Relaxed structures from a DFT study of the reaction BH* → B* + H* on Mo(110) precovered with 10.7 F per nm²

They can include metastable forms and reference structures, such as a clean host or a free molecule. Learned potentials proposed many of the starting structures, and made any amorphous part.

A slab (F12Mo64), relaxed in rev-vdW-DF2 with the first 32 atoms held:
76
Lattice="10.9074 0 0 -3.6358 10.2836 0 0 0 22.5" pbc="T T F"
Mo 0 0 6
Mo 2.727 0 6
Mo 5.454 0 6
Mo 8.181 0 6
Mo -0.909 2.571 6
Mo 1.818 2.571 6
Mo 4.545 2.571 6
Mo 7.272 2.571 6
Mo -1.818 5.142 6
Mo 0.909 5.142 6
Mo 3.636 5.142 6
Mo 6.363 5.142 6
Mo -2.727 7.713 6
Mo 0 7.713 6
Mo 2.727 7.713 6
Mo 5.454 7.713 6
Mo 0.909 1.285 8.226
Mo 3.636 1.285 8.226
Mo 6.363 1.285 8.226
Mo 9.089 1.285 8.226
Mo 0 3.856 8.226
Mo 2.727 3.856 8.226
Mo 5.454 3.856 8.226
Mo 8.181 3.856 8.226
Mo -0.909 6.427 8.226
Mo 1.818 6.427 8.226
Mo 4.545 6.427 8.226
Mo 7.272 6.427 8.226
Mo -1.818 8.998 8.226
Mo 0.909 8.998 8.226
Mo 3.636 8.998 8.226
Mo 6.363 8.998 8.226
Mo -0.884 2.561 10.439
Mo 4.553 2.566 10.398
Mo -2.706 7.714 10.419
Mo 2.725 7.719 10.436
Mo 5.457 7.729 10.443
Mo 10.9 0.014 10.475
Mo 1.84 2.566 10.495
Mo 7.286 2.568 10.474
Mo -1.817 5.141 10.47
Mo 0.921 5.137 10.479
Mo 3.66 5.127 10.487
Mo 6.379 5.136 10.494
Mo 0 7.71 10.456
Mo -0.902 10.266 10.479
Mo 1.84 10.258 10.503
Mo 4.559 10.275 10.506
Mo 6.274 1.314 12.548
Mo 3.697 1.244 12.625
Mo 0.003 3.884 12.619
Mo -0.876 6.432 12.642
Mo 1.811 6.361 12.583
Mo 4.458 6.445 12.586
Mo 7.256 6.481 12.617
Mo 6.464 8.835 12.629
Mo -1.851 9.044 12.62
Mo 0.866 1.197 12.722
Mo 9.133 1.369 12.693
Mo 2.955 3.698 12.665
Mo 8.36 3.708 12.682
Mo 5.505 3.752 12.686
Mo 1.017 8.901 12.676
Mo 3.666 8.845 12.782
F 7.595 0.63 14.025
F 1.322 3.037 14.05
F 5.77 5.64 14.024
F 2.305 0.469 14.135
F 3.047 5.476 14.08
F 0.361 5.558 14.103
F 8.513 5.663 14.078
F -0.651 8.147 14.111
F 6.934 3.383 14.232
F 10.384 1.031 14.324
F 5.226 8.734 14.291
F 2.268 8.819 14.37
